Relaxed point defects in CdIn2GeN4 (Pmn21)

Each is one defect in a periodic cell, named by the atoms that it adds and removes. Nearby atoms may have rearranged, and its site needn't be the most stable one. Unless it was free, the lattice is the bulk crystal's, which may come from another functional.

Cd in place of one N atom (Cd9Ge8In16N31, charge -1), loosely relaxed in r2SCAN:
64
Lattice="6.9923 5.8776 -5.5826 6.9923 -5.8776 -5.5826 -6.9923 5.8776 -5.5826" pbc="T T T"
N 5.482 3.935 -14.544
N 8.561 3.975 -14.521
Ge 7.007 4.842 -13.942
Cd 3.587 4.99 -13.924
N 7.007 4.774 -12.048
N 1.996 1.912 -11.853
N 5.046 1.929 -11.789
N 1.903 7.804 -11.768
N 8.984 1.954 -11.747
N 3.561 5.177 -11.659
In 1.818 3.989 -11.265
Ge 3.522 1.024 -11.196
Cd 7.002 1.093 -11.086
Ge 10.505 1.065 -11.104
In 5.216 3.909 -11.124
In 8.817 4.023 -11.137
Cd 0.011 6.803 -11.133
Ge 3.407 6.96 -11.108
In 1.769 9.84 -11.088
N 3.521 1.137 -9.338
N 10.507 1.194 -9.245
N 3.514 7.046 -9.245
N -0.071 0.682 -9.065
N 1.553 4.051 -9.113
N 5.497 -1.887 -9.005
N 5.452 3.963 -8.979
N 8.525 3.959 -8.996
N -1.465 3.933 -8.91
N 0.064 6.66 -8.906
N 8.592 -1.804 -8.826
N 6.98 0.783 -8.841
In 1.664 1.944 -8.696
Ge 6.989 -1.005 -8.284
Cd 3.531 -0.896 -8.325
In -1.672 1.885 -8.323
In 5.22 1.915 -8.313
In 8.73 1.922 -8.333
Ge 6.999 4.778 -8.299
Cd -3.466 4.855 -8.323
Ge 0.046 4.88 -8.341
Cd 3.48 4.936 -8.343
In -1.662 7.769 -8.325
In 1.757 7.805 -8.302
N 6.978 4.624 -6.451
N -0.063 4.984 -6.485
N 6.995 -1.138 -6.439
N 5.064 -4.029 -6.187
N 5.087 1.882 -6.163
N -2.114 1.994 -6.227
N 3.699 -0.957 -6.055
Cd 1.527 1.72 -6.127
N -3.498 5.096 -6.078
N 3.471 5.144 -6.062
Cd 7.033 -5.004 -5.727
In -1.709 4.003 -5.572
In 5.37 -2.047 -5.453
Ge 3.661 0.837 -5.49
In 5.189 3.934 -5.517
In 1.623 4.234 -5.408
Cd -0.646 0.704 -5.278
N 3.618 1.034 -3.599
N -0.011 0.733 -3.17
In 1.798 1.929 -2.895
In -1.747 1.987 -2.715

Cd in place of one N atom (Cd9Ge8In16N31, charge -3), loosely relaxed in r2SCAN:
64
Lattice="6.9923 5.8776 -5.5826 6.9923 -5.8776 -5.5826 -6.9923 5.8776 -5.5826" pbc="T T T"
N 5.432 3.917 -14.605
N 8.549 3.969 -14.548
Ge 6.962 4.793 -13.972
Cd 3.582 5.002 -13.928
N 6.903 4.502 -12.129
N 1.983 1.875 -11.901
N 5.011 1.892 -11.769
N 1.913 7.787 -11.787
N 9.014 2.041 -11.703
N 3.524 5.16 -11.654
In 1.791 3.942 -11.291
Ge 3.49 0.992 -11.193
Cd 7.019 1.122 -11.106
Ge 10.56 1.175 -11.094
In 5.156 3.88 -11.093
In 8.768 4.155 -11.139
Cd 0.066 6.802 -11.091
Ge 3.41 6.949 -11.099
In 1.772 9.811 -11.099
N 3.476 1.136 -9.333
N 10.529 1.228 -9.225
N 3.478 7.049 -9.232
N -0.084 0.646 -9.095
N 1.524 4.032 -9.141
N 5.488 -1.877 -8.995
N 5.421 3.928 -8.956
N 8.499 3.973 -8.988
N 6.976 0.791 -8.863
N -1.463 3.937 -8.882
N 0.067 6.675 -8.864
N 8.592 -1.785 -8.834
In 1.631 1.926 -8.606
Ge 6.995 -0.997 -8.299
Cd 3.514 -0.902 -8.321
In -1.637 1.875 -8.275
In 5.199 1.881 -8.305
In 8.725 1.932 -8.35
Cd -3.479 4.844 -8.305
Ge 6.96 4.772 -8.275
Ge 0.053 4.884 -8.317
Cd 3.441 4.925 -8.349
In -1.681 7.783 -8.304
In 1.755 7.833 -8.249
N -0.026 4.993 -6.459
N 6.997 -1.109 -6.449
N 6.974 4.582 -6.435
N 5.11 -3.921 -6.181
N 5.186 1.849 -6.161
N -2.126 1.972 -6.196
N 3.699 -0.916 -6.056
Cd 1.603 1.827 -6.057
N -3.48 5.057 -6.055
N 3.58 5.309 -6.116
Cd 7.013 -5.023 -5.756
In 5.139 3.916 -5.566
In -1.654 3.965 -5.566
Ge 3.691 0.892 -5.498
In 1.799 4.268 -5.475
In 5.375 -1.974 -5.431
Cd -0.502 0.642 -5.382
N 3.637 0.999 -3.588
N -0.085 0.709 -3.098
In 1.753 1.905 -2.988
In -1.758 1.978 -2.732

Cd in place of one N atom (Cd9Ge8In16N31, charge +2, atomic moments summing to 0.6 μB), loosely relaxed in r2SCAN:
64
Lattice="6.9923 5.8776 -5.5826 6.9923 -5.8776 -5.5826 -6.9923 5.8776 -5.5826" pbc="T T T"
N 5.456 3.942 -14.558
N 8.528 3.955 -14.565
Ge 6.99 4.802 -13.921
N 6.989 4.7 -12.054
N 2 1.843 -11.768
N 8.848 1.832 -11.802
N 5.1 1.882 -11.794
N 3.456 5.178 -11.728
N 1.977 7.819 -11.654
In 1.798 3.902 -11.225
In 5.138 4.048 -11.223
In 8.82 4.01 -11.214
Ge 3.552 1.011 -11.126
Ge 10.427 0.998 -11.133
Ge 3.521 6.94 -11.099
In 1.773 9.886 -11.122
Cd 6.933 2.055 -10.379
N 3.507 1.104 -9.264
N 10.467 1.105 -9.272
N 3.529 6.95 -9.241
N 5.492 3.845 -9.054
N -1.589 3.874 -9.069
N 1.577 3.876 -9.068
N 8.49 3.85 -9.049
N 5.467 -1.966 -8.939
N 8.522 -1.973 -8.91
N -0.009 0.705 -8.903
N 0 6.576 -8.848
Ge -0.008 4.704 -8.679
N 6.985 0.777 -8.584
Cd 3.512 -0.978 -8.4
Cd 10.479 -0.975 -8.4
In -1.738 1.838 -8.369
In 1.723 1.836 -8.375
Ge 6.989 4.772 -8.363
Cd 3.512 4.869 -8.371
In -1.768 7.777 -8.399
In 1.768 7.792 -8.423
Ge 6.989 -1.075 -8.291
In 5.134 1.87 -8.162
In 8.828 1.869 -8.183
N 6.99 4.701 -6.494
N 6.983 -1.204 -6.425
Cd 0.11 5.946 -6.415
N 4.97 -4.035 -6.206
N -1.941 1.925 -6.211
N 1.942 1.9 -6.215
N 3.512 -0.728 -6.138
N 5.007 1.924 -6.059
N -3.434 5.093 -6.099
N 3.442 5.075 -6.097
Cd 6.979 -4.958 -5.587
In 5.181 -1.983 -5.641
Cd -0.004 0.905 -5.57
Cd 6.994 0.924 -5.636
Ge 3.464 1.036 -5.507
In -1.724 3.933 -5.49
In 5.229 3.992 -5.528
In 1.768 3.879 -5.45
N 3.458 1.074 -3.65
N -0.003 0.681 -3.319
Cd 3.47 -1.01 -2.787
In -1.712 1.848 -2.751
In 1.707 1.835 -2.729

Cd in place of one N atom (Cd9Ge8In16N31, charge -2, atomic moments summing to 0.6 μB), relaxed in r2SCAN:
64
Lattice="6.9923 5.8776 -5.5826 6.9923 -5.8776 -5.5826 -6.9923 5.8776 -5.5826" pbc="T T T"
N 5.456 3.924 -14.575
N 8.554 3.969 -14.535
Ge 6.984 4.812 -13.954
Cd 3.589 4.996 -13.92
N 6.947 4.621 -12.084
N 1.988 1.893 -11.885
N 5.023 1.908 -11.781
N 1.908 7.794 -11.778
N 8.999 1.987 -11.726
N 3.539 5.165 -11.653
In 1.802 3.961 -11.275
Ge 3.501 1.005 -11.195
Cd 7.003 1.11 -11.098
Ge 10.54 1.12 -11.1
In 5.178 3.888 -11.103
In 8.793 4.073 -11.137
Cd 0.042 6.801 -11.11
Ge 3.409 6.952 -11.103
In 1.771 9.824 -11.094
N 3.493 1.139 -9.336
N 10.52 1.21 -9.236
N 3.496 7.047 -9.238
N -0.073 0.663 -9.071
N 1.538 4.038 -9.125
N 5.492 -1.883 -8.998
N 5.434 3.942 -8.963
N 8.511 3.963 -8.992
N 6.977 0.787 -8.854
N -1.465 3.935 -8.9
N 0.066 6.667 -8.884
N 8.595 -1.787 -8.832
In 1.649 1.934 -8.623
Ge 6.992 -1.001 -8.291
Cd 3.52 -0.901 -8.328
In -1.654 1.882 -8.3
In 5.207 1.895 -8.309
In 8.729 1.924 -8.341
Cd -3.473 4.848 -8.312
Ge 6.978 4.776 -8.289
Ge 0.048 4.881 -8.332
Cd 3.459 4.931 -8.35
In -1.674 7.773 -8.316
In 1.758 7.817 -8.277
N -0.048 4.991 -6.473
N 6.995 -1.123 -6.444
N 6.98 4.61 -6.443
N 5.09 -3.971 -6.188
N 5.142 1.865 -6.162
N -2.124 1.981 -6.214
N 3.689 -0.933 -6.059
Cd 1.578 1.827 -6.075
N -3.488 5.073 -6.064
N 3.536 5.228 -6.092
Cd 7.027 -5.009 -5.731
In -1.679 3.979 -5.567
Ge 3.673 0.87 -5.498
In 5.172 3.925 -5.542
In 5.367 -2.006 -5.448
Cd -0.562 0.666 -5.352
In 1.713 4.283 -5.437
N 3.628 1.012 -3.595
N -0.051 0.717 -3.145
In 1.774 1.919 -2.949
In -1.748 1.977 -2.73

Cd in place of one Ge atom (Cd9Ge7In16N32, charge -2), relaxed in r2SCAN:
64
Lattice="6.9923 5.8776 -5.5826 6.9923 -5.8776 -5.5826 -6.9923 5.8776 -5.5826" pbc="T T T"
N 5.44 4.039 -14.564
N 8.542 4.038 -14.563
Cd 3.474 4.92 -13.924
Ge 6.991 4.857 -13.914
N 6.991 4.718 -12.045
N 1.959 1.862 -11.785
N 5.008 1.943 -11.766
N 8.973 1.943 -11.766
N 1.986 7.815 -11.792
N 3.5 5.146 -11.678
Cd -0.002 0.937 -11.114
Ge 3.502 1.027 -11.121
Cd 6.99 0.977 -11.121
Ge 10.479 1.027 -11.121
In 1.785 3.931 -11.138
In 5.214 3.984 -11.12
In 8.768 3.984 -11.12
Ge 3.494 6.93 -11.122
In 1.762 9.844 -11.119
N 3.539 1.076 -9.262
N 10.443 1.075 -9.261
N 3.492 7.048 -9.257
N -1.808 3.827 -9.064
N 1.803 3.829 -9.062
N 5.474 3.959 -8.983
N 8.508 3.959 -8.983
N -0.002 6.944 -8.991
N 5.452 -1.948 -8.914
N 8.53 -1.948 -8.915
N -0.001 0.773 -8.845
N 6.991 0.753 -8.813
Cd -0.004 4.853 -8.355
Ge 6.991 -1.059 -8.312
Cd 3.515 -0.957 -8.341
In -1.781 1.89 -8.341
In 1.778 1.891 -8.341
In 5.247 1.918 -8.345
In 8.734 1.917 -8.345
Ge 6.991 4.819 -8.332
Cd -3.515 4.949 -8.343
Cd 3.511 4.949 -8.343
In -1.736 7.851 -8.339
In 1.733 7.851 -8.338
N 6.99 4.726 -6.464
N 6.991 -1.163 -6.442
N 5.03 -4.016 -6.202
N -1.958 1.902 -6.175
N 1.955 1.902 -6.175
N 5.003 1.938 -6.209
N -0.002 4.775 -6.172
N 3.49 -0.731 -6.095
N -3.496 5.112 -6.076
N 3.492 5.112 -6.076
In 5.204 -1.947 -5.557
Cd -0.002 0.945 -5.581
Cd 6.991 0.949 -5.591
Ge 3.496 1.053 -5.539
In -1.763 3.952 -5.501
In 1.76 3.952 -5.502
In 5.226 3.967 -5.537
N 3.497 1.171 -3.674
N -0.002 0.728 -3.303
In -1.73 1.88 -2.75
In 1.726 1.881 -2.75

Cd in place of one Ge atom (Cd9Ge7In16N32, charge -1, atomic moments summing to 0.8 μB), relaxed in r2SCAN:
64
Lattice="6.9923 5.8776 -5.5826 6.9923 -5.8776 -5.5826 -6.9923 5.8776 -5.5826" pbc="T T T"
N 5.452 4.013 -14.564
N 8.531 4.015 -14.564
Cd 3.486 4.923 -13.931
Ge 6.991 4.853 -13.907
N 6.991 4.721 -12.044
N 1.958 1.875 -11.781
N 5.014 1.931 -11.763
N 8.967 1.931 -11.762
N 1.983 7.808 -11.786
N 3.511 5.146 -11.685
In 1.794 3.942 -11.157
Cd -0.002 0.938 -11.123
Ge 3.495 1.032 -11.119
Cd 6.991 0.97 -11.117
Ge 10.486 1.031 -11.12
In 5.22 3.979 -11.12
In 8.762 3.979 -11.119
Ge 3.499 6.928 -11.125
In 1.759 9.841 -11.125
N 3.518 1.097 -9.256
N 10.461 1.092 -9.256
N 3.498 7.041 -9.258
N -1.813 3.858 -9.064
N 1.809 3.86 -9.063
N 5.476 3.951 -8.983
N 8.506 3.951 -8.982
N 0.001 6.921 -9.004
N 5.447 -1.941 -8.912
N 8.534 -1.941 -8.912
N -0.002 0.774 -8.851
N 6.99 0.747 -8.821
Cd -0.004 4.827 -8.353
Ge 6.991 -1.061 -8.312
Cd 3.504 -0.952 -8.348
In -1.773 1.899 -8.329
In 1.766 1.9 -8.328
In 5.25 1.913 -8.344
In 8.732 1.912 -8.344
Ge 6.991 4.817 -8.331
Cd -3.545 4.952 -8.334
Cd 3.542 4.953 -8.335
In -1.758 7.839 -8.329
In 1.757 7.841 -8.328
N 6.99 4.728 -6.463
N 6.99 -1.16 -6.441
N 5.031 -4.003 -6.199
N -1.956 1.911 -6.173
N 1.952 1.911 -6.172
N 5.006 1.931 -6.203
N -0.002 4.757 -6.193
N 3.477 -0.731 -6.103
N -3.501 5.116 -6.067
N 3.497 5.116 -6.068
In 5.194 -1.936 -5.573
Cd -0.002 0.943 -5.573
Cd 6.991 0.946 -5.621
Ge 3.491 1.051 -5.542
In -1.772 3.957 -5.493
In 1.769 3.957 -5.492
In 5.229 3.963 -5.543
N 3.492 1.163 -3.674
N -0.001 0.728 -3.3
In -1.725 1.885 -2.75
In 1.723 1.885 -2.75

Cd in place of one In atom (Cd9Ge8In15N32, charge -1), relaxed in r2SCAN:
64
Lattice="6.9923 5.8776 -5.5826 6.9923 -5.8776 -5.5826 -6.9923 5.8776 -5.5826" pbc="T T T"
N 5.432 3.933 -14.563
N 8.509 3.948 -14.557
Ge 6.963 4.821 -13.925
Cd 3.492 4.944 -13.939
N 6.981 4.716 -12.051
N 1.981 1.913 -11.788
N 5.043 1.916 -11.77
N 8.957 1.918 -11.769
N 1.963 7.794 -11.764
N 3.496 5.131 -11.666
Cd 0.023 0.942 -11.133
Cd 6.995 0.941 -11.132
Ge 3.511 1.039 -11.121
Ge 10.493 1.052 -11.118
In 1.765 3.952 -11.108
In 5.222 3.961 -11.124
In 8.752 3.971 -11.135
Cd -0.001 6.811 -11.142
Ge 3.5 6.925 -11.121
In 1.765 9.845 -11.119
N 3.551 1.114 -9.28
N 10.482 1.16 -9.252
N 3.503 7.035 -9.254
N 5.459 -1.914 -8.973
N 8.526 -1.908 -8.977
N -1.525 3.961 -8.976
N 1.546 4.038 -8.991
N 5.46 3.963 -8.974
N 8.52 3.96 -8.984
N -0.072 0.698 -8.906
N 6.999 0.752 -8.858
N -0.008 6.645 -8.87
Cd 3.471 -0.916 -8.351
Cd -3.492 4.914 -8.353
Cd 3.491 4.931 -8.352
Ge 6.994 -1.046 -8.327
In -1.717 1.906 -8.34
Cd 1.719 1.901 -8.313
In 5.247 1.908 -8.335
In 8.723 1.916 -8.331
Ge 0.015 4.841 -8.339
Ge 6.991 4.831 -8.329
In -1.738 7.779 -8.326
In 1.733 7.783 -8.337
N 6.996 -1.152 -6.461
N -0.001 4.745 -6.464
N 6.994 4.722 -6.463
N 5.034 -3.96 -6.185
N -1.962 1.919 -6.185
N 5.029 1.909 -6.179
N 3.499 -0.751 -6.071
N 1.954 1.914 -6.078
N -3.495 5.116 -6.091
N 3.5 5.135 -6.074
Cd 0.005 0.935 -5.577
In 1.763 3.962 -5.556
In 5.232 -1.911 -5.541
Ge 3.489 1.048 -5.517
In -1.758 3.969 -5.542
In 5.227 3.961 -5.545
N 3.507 1.116 -3.645
N -0.002 0.748 -3.284
In -1.728 1.916 -2.75
In 1.739 1.914 -2.77

Ge in place of one N atom (Cd8Ge9In16N31, charge +1, atomic moments summing to 1.4 μB), loosely relaxed in r2SCAN:
64
Lattice="6.9923 5.8776 -5.5826 6.9923 -5.8776 -5.5826 -6.9923 5.8776 -5.5826" pbc="T T T"
N 5.478 3.94 -14.562
N 8.563 3.981 -14.541
Ge 7.006 4.832 -13.949
Cd 3.584 4.984 -13.924
N 6.994 4.703 -12.071
N 1.992 1.926 -11.781
N 5.061 1.916 -11.761
N 8.986 1.947 -11.764
N 1.962 7.813 -11.776
N 3.556 5.166 -11.673
Ge 3.533 1.03 -11.161
In 1.811 4.015 -11.239
Cd 7.014 1.04 -11.117
Ge 10.532 1.115 -11.117
In 5.222 3.929 -11.114
In 8.787 4.001 -11.137
Cd 0.062 6.831 -11.124
Ge 3.476 6.955 -11.121
In 1.79 9.85 -11.103
N 3.522 1.141 -9.297
N 10.5 1.179 -9.256
N 3.524 7.037 -9.258
N 1.561 4.038 -9.091
N 5.491 -1.889 -8.997
N -0.078 0.691 -9.04
N 5.471 3.962 -8.973
N 8.542 3.971 -8.999
N 8.575 -1.861 -8.894
N 7.001 0.774 -8.867
N -1.473 3.953 -8.947
N 0.056 6.652 -8.872
In 1.638 1.931 -8.755
Ge 0.049 4.862 -8.351
Cd 3.505 4.939 -8.367
Ge 6.993 -1.011 -8.313
Cd 3.527 -0.909 -8.332
In -1.7 1.903 -8.341
In 5.251 1.915 -8.319
In 8.736 1.932 -8.338
Ge 7.015 4.804 -8.319
Cd -3.466 4.859 -8.319
In -1.65 7.796 -8.298
In 1.775 7.811 -8.324
N 7.006 -1.109 -6.461
N 7.015 4.673 -6.467
N 0.009 4.839 -6.474
N 5.059 -3.927 -6.202
Ge 1.732 1.883 -6.234
N 5.104 1.907 -6.158
N -2.017 1.969 -6.214
N -3.475 5.114 -6.076
N 3.567 5.201 -6.098
N 3.592 -0.803 -6.048
Cd 6.99 -4.972 -5.715
In -1.721 3.994 -5.556
In 5.318 -1.936 -5.5
In 5.246 3.966 -5.533
Cd -0.373 0.752 -5.409
Ge 3.695 0.947 -5.397
In 1.768 4.331 -5.418
N 3.602 1.073 -3.548
N 0.009 0.754 -3.207
In 1.791 1.914 -2.795
In -1.735 1.966 -2.749

Ge in place of one N atom (Cd8Ge9In16N31, charge +3), loosely relaxed in r2SCAN:
64
Lattice="6.9923 5.8776 -5.5826 6.9923 -5.8776 -5.5826 -6.9923 5.8776 -5.5826" pbc="T T T"
Ge 5.526 6.01 -15.24
N 5.51 4.091 -14.554
N 8.592 3.927 -14.539
Cd 3.31 4.846 -13.793
Ge 7.153 4.7 -13.719
N 7.021 4.681 -11.909
N 5.017 1.916 -11.758
N 1.978 1.951 -11.814
N 1.993 7.776 -11.771
N 8.935 1.889 -11.719
N 3.506 5.11 -11.617
Ge 10.497 1.056 -11.214
Cd 6.972 0.934 -11.134
Ge 3.467 1.051 -11.129
In 5.208 3.937 -11.066
In 8.823 3.93 -11.061
In 1.751 3.958 -11.081
Cd 0.029 6.805 -11.145
Ge 3.483 6.898 -11.08
In 1.785 9.819 -11.128
N 3.424 1.161 -9.262
N 10.695 1.082 -9.249
N 3.479 6.952 -9.225
N 8.486 -1.925 -9.029
N -1.55 4.099 -9.023
N 5.449 -1.885 -8.938
N 7.024 0.739 -8.877
N 5.466 3.916 -8.941
N 8.584 3.912 -8.947
N 1.494 3.956 -8.946
N 0.01 6.697 -8.87
In 5.249 1.851 -8.376
Ge 6.994 -1.047 -8.315
Cd 3.516 -0.908 -8.316
In 1.665 1.902 -8.309
In 8.75 1.87 -8.318
Ge 7.024 4.761 -8.346
Ge -0.005 4.903 -8.326
Cd 3.499 4.877 -8.347
Cd -3.529 5.026 -8.341
In -1.739 7.791 -8.308
In 1.771 7.75 -8.294
In -1.79 2.279 -8.068
N 7.023 -1.146 -6.457
N -0.029 4.737 -6.474
N 7.025 4.661 -6.481
N 4.978 -3.89 -6.295
N 5.043 1.825 -6.228
N 1.954 1.911 -6.178
N 3.484 -0.756 -6.065
N -3.512 5.138 -6.081
N 3.515 5.107 -6.052
Cd 7.019 -4.874 -6.031
N -1.947 1.947 -6.02
In 5.234 3.839 -5.72
In 5.237 -1.886 -5.594
Ge 3.493 1.03 -5.556
In 1.74 3.975 -5.584
Cd 0.029 0.934 -5.498
In -1.77 4.067 -5.46
N 3.527 1.207 -3.695
N 0.016 0.712 -3.226
In -1.752 1.923 -2.853
In 1.751 1.932 -2.816

Ge in place of one N atom (Cd8Ge9In16N31, charge +5), loosely relaxed in r2SCAN:
64
Lattice="6.9923 5.8776 -5.5826 6.9923 -5.8776 -5.5826 -6.9923 5.8776 -5.5826" pbc="T T T"
N 5.449 3.957 -14.566
N 8.533 3.958 -14.566
Ge 6.991 4.813 -13.944
N 6.99 4.732 -12.081
N 5.323 1.701 -11.823
N 8.658 1.702 -11.824
N 2.112 1.857 -11.798
N 3.494 5.136 -11.723
N 1.988 7.798 -11.592
In 1.85 3.877 -11.21
In 5.197 4.018 -11.243
In 8.783 4.018 -11.242
Ge 3.621 0.97 -11.142
Ge 10.361 0.971 -11.143
Ge 3.552 6.906 -11.094
In 1.759 9.895 -11.121
Cd 6.99 2.132 -10.124
N 3.524 1.108 -9.289
N 10.458 1.108 -9.289
N 3.553 6.933 -9.24
N 5.501 3.836 -9.063
N 8.48 3.836 -9.063
N 5.48 -1.949 -8.956
N 8.502 -1.949 -8.957
N -0.002 0.705 -8.958
N -1.585 3.888 -9.015
N 1.584 3.888 -9.015
Ge -0.001 4.7 -8.848
In -1.814 7.811 -8.491
In 1.811 7.812 -8.492
Cd 3.518 -0.969 -8.4
Cd 10.463 -0.969 -8.401
N 6.991 0.788 -8.403
In -1.725 1.807 -8.393
In 1.722 1.807 -8.393
Ge 6.991 4.789 -8.361
Cd 3.546 4.875 -8.377
N -0.001 6.513 -8.433
Ge 6.991 -1.08 -8.269
In 5.074 1.89 -8.122
In 8.908 1.89 -8.122
N 6.99 4.715 -6.498
Ge 0 6.333 -6.51
N 6.99 -1.288 -6.382
N 4.877 -4.02 -6.216
N -1.932 1.916 -6.237
N 1.928 1.916 -6.238
N 3.493 -0.741 -6.14
N -3.433 5.071 -6.123
N 3.429 5.071 -6.122
N 5 1.921 -6.01
Cd 6.99 0.916 -5.853
Cd 6.99 -4.937 -5.631
In 5.138 -2 -5.628
Cd -0.002 0.917 -5.56
Ge 3.436 1.029 -5.511
In -1.804 3.901 -5.475
In 1.798 3.901 -5.476
In 5.229 4.017 -5.538
N 3.437 1.055 -3.657
N -0.001 0.698 -3.307
Cd 3.443 -1.003 -2.795
In -1.707 1.858 -2.744
In 1.704 1.858 -2.744

Ge in place of one N atom (Cd8Ge9In16N31, charge -1), loosely relaxed in r2SCAN:
64
Lattice="6.9923 5.8776 -5.5826 6.9923 -5.8776 -5.5826 -6.9923 5.8776 -5.5826" pbc="T T T"
N 5.445 3.934 -14.576
N 8.54 3.969 -14.535
Ge 6.973 4.818 -13.942
Cd 3.556 4.979 -13.919
N 6.942 4.614 -12.08
N 1.976 1.894 -11.845
N 5.022 1.911 -11.767
N 1.944 7.794 -11.773
N 8.986 1.97 -11.734
N 3.52 5.15 -11.655
Ge 3.501 1.011 -11.179
In 1.781 3.961 -11.243
Cd 6.997 1.056 -11.112
Ge 10.531 1.118 -11.101
In 5.187 3.918 -11.094
In 8.766 4.041 -11.135
Cd 0.052 6.814 -11.108
Ge 3.454 6.94 -11.107
In 1.77 9.825 -11.094
N 3.501 1.124 -9.322
N 10.499 1.193 -9.235
N 3.489 7.034 -9.24
N 1.52 4.021 -9.103
N 5.479 -1.897 -8.988
N -0.069 0.684 -9.024
N 5.428 3.941 -8.95
N 8.501 3.969 -8.988
N 8.563 -1.832 -8.865
N 6.977 0.776 -8.858
N -1.492 3.939 -8.912
N 0.038 6.656 -8.865
In 1.67 1.923 -8.589
Ge 6.985 -1.013 -8.299
Cd 3.508 -0.913 -8.323
In -1.688 1.883 -8.305
In 5.214 1.891 -8.307
In 8.718 1.927 -8.336
Ge 6.969 4.792 -8.287
Cd -3.49 4.858 -8.318
Ge 0.03 4.864 -8.325
Cd 3.449 4.924 -8.345
In -1.69 7.788 -8.305
In 1.747 7.809 -8.29
N -0.025 4.898 -6.46
N 6.987 -1.118 -6.447
N 6.985 4.63 -6.439
N 5.073 -3.943 -6.18
N -2.046 1.944 -6.187
N 5.124 1.866 -6.153
Ge 1.697 1.865 -6.122
N -3.491 5.082 -6.07
N 3.546 5.229 -6.088
N 3.618 -0.863 -6.046
Cd 7.005 -4.994 -5.694
In -1.708 3.974 -5.556
In 5.32 -1.962 -5.468
Ge 3.65 0.924 -5.463
In 5.183 3.933 -5.545
In 1.76 4.228 -5.454
Cd -0.324 0.744 -5.414
N 3.59 1.044 -3.583
N -0.053 0.725 -3.15
In 1.75 1.907 -2.889
In -1.758 1.953 -2.732

Ge in place of one N atom (Cd8Ge9In16N31, charge +2, atomic moments summing to 2.1 μB), relaxed in r2SCAN:
64
Lattice="6.9923 5.8776 -5.5826 6.9923 -5.8776 -5.5826 -6.9923 5.8776 -5.5826" pbc="T T T"
N 5.483 3.963 -14.563
N 8.562 3.983 -14.541
Ge 7.016 4.831 -13.93
Cd 3.58 4.989 -13.918
N 6.996 4.705 -12.057
N 1.989 1.93 -11.76
N 5.06 1.918 -11.783
N 8.985 1.937 -11.766
N 1.97 7.819 -11.78
N 3.556 5.168 -11.668
Ge 3.54 1.027 -11.173
In 1.81 4.031 -11.239
Cd 7.007 1.037 -11.127
Ge 10.532 1.108 -11.115
In 5.219 3.928 -11.115
In 8.775 3.981 -11.127
Cd 0.08 6.834 -11.127
Ge 3.478 6.955 -11.114
In 1.791 9.851 -11.104
N 3.546 1.128 -9.305
N 10.507 1.177 -9.255
N 3.517 7.039 -9.254
N 1.558 4.04 -9.073
N 5.492 -1.893 -8.993
N -0.045 0.72 -8.973
N -1.489 3.965 -8.952
N 5.471 3.964 -8.973
N 8.542 3.972 -8.992
N 8.574 -1.864 -8.89
N 7.011 0.77 -8.875
N 0.037 6.655 -8.88
In 1.679 1.942 -8.812
Cd 3.528 -0.925 -8.35
Cd 3.513 4.948 -8.363
Ge 6.99 -1.011 -8.313
In -1.712 1.917 -8.331
In 5.273 1.918 -8.344
In 8.742 1.929 -8.34
Ge 7.013 4.802 -8.312
Cd -3.479 4.868 -8.327
Ge 0.033 4.866 -8.349
In -1.664 7.816 -8.317
In 1.767 7.811 -8.326
N 6.999 -1.101 -6.458
N 7.013 4.676 -6.459
N 0.003 4.825 -6.475
N 5.067 -3.944 -6.195
Ge 1.717 1.889 -6.217
N 5.097 1.913 -6.18
N -2.008 1.968 -6.203
N 3.585 -0.832 -6.067
N -3.477 5.116 -6.092
N 3.562 5.194 -6.097
Cd 6.989 -4.98 -5.693
In 5.328 -1.96 -5.502
In -1.73 3.995 -5.548
In 5.242 3.975 -5.531
Cd -0.381 0.74 -5.386
Ge 3.762 0.887 -5.425
In 1.76 4.35 -5.409
N 3.57 1.099 -3.602
N 0.004 0.751 -3.195
In 1.763 1.922 -2.773
In -1.742 1.963 -2.744

Ge in place of one N atom (Cd8Ge9In16N31, charge +4, atomic moments summing to 0.7 μB), loosely relaxed in r2SCAN:
64
Lattice="6.9923 5.8776 -5.5826 6.9923 -5.8776 -5.5826 -6.9923 5.8776 -5.5826" pbc="T T T"
N 5.45 3.944 -14.566
N 8.532 3.945 -14.566
Ge 6.991 4.798 -13.936
N 6.991 4.719 -12.072
N 5.207 1.804 -11.825
N 8.775 1.806 -11.827
N 2.058 1.855 -11.8
N 3.457 5.139 -11.734
N 1.978 7.799 -11.587
In 5.165 4.024 -11.259
In 8.816 4.023 -11.258
In 1.807 3.884 -11.192
Ge 3.586 0.99 -11.148
Ge 10.396 0.991 -11.148
Ge 3.542 6.901 -11.093
In 1.777 9.898 -11.119
Cd 6.989 2.197 -10.126
N 3.52 1.098 -9.288
N 10.462 1.099 -9.288
N 3.549 6.918 -9.238
N 5.503 3.842 -9.064
N 8.478 3.842 -9.064
N 5.485 -1.947 -9.011
N 8.497 -1.947 -9.01
N -0.002 0.687 -8.952
N -1.588 3.859 -9.026
N 1.585 3.859 -9.024
Ge -0.002 4.608 -8.578
In -1.807 7.793 -8.478
In 1.804 7.793 -8.479
Cd 3.537 -0.988 -8.424
Cd 10.445 -0.988 -8.423
N 6.991 0.8 -8.421
In -1.728 1.788 -8.389
In 1.725 1.787 -8.388
Ge 6.991 4.799 -8.359
Cd 3.533 4.86 -8.374
N -0.001 6.484 -8.356
Ge 6.991 -1.077 -8.305
In 5.076 1.882 -8.124
In 8.905 1.881 -8.125
N 6.99 4.699 -6.495
N 6.991 -1.275 -6.429
Ge 0.001 6.429 -6.427
N 4.931 -4.022 -6.218
N 3.531 -0.738 -6.153
N -1.947 1.891 -6.239
N 1.942 1.891 -6.239
N -3.416 5.077 -6.118
N 3.412 5.078 -6.117
N 5.009 1.922 -6.005
Cd 6.99 0.897 -5.841
Cd 6.99 -4.947 -5.627
In 5.182 -1.993 -5.61
Cd -0.002 0.908 -5.569
In -1.71 3.914 -5.563
In 1.707 3.914 -5.561
Ge 3.446 1.023 -5.51
In 5.212 4.02 -5.536
N 3.44 1.041 -3.655
N -0.002 0.704 -3.312
Cd 3.455 -1.018 -2.793
In -1.71 1.875 -2.762
In 1.707 1.874 -2.762
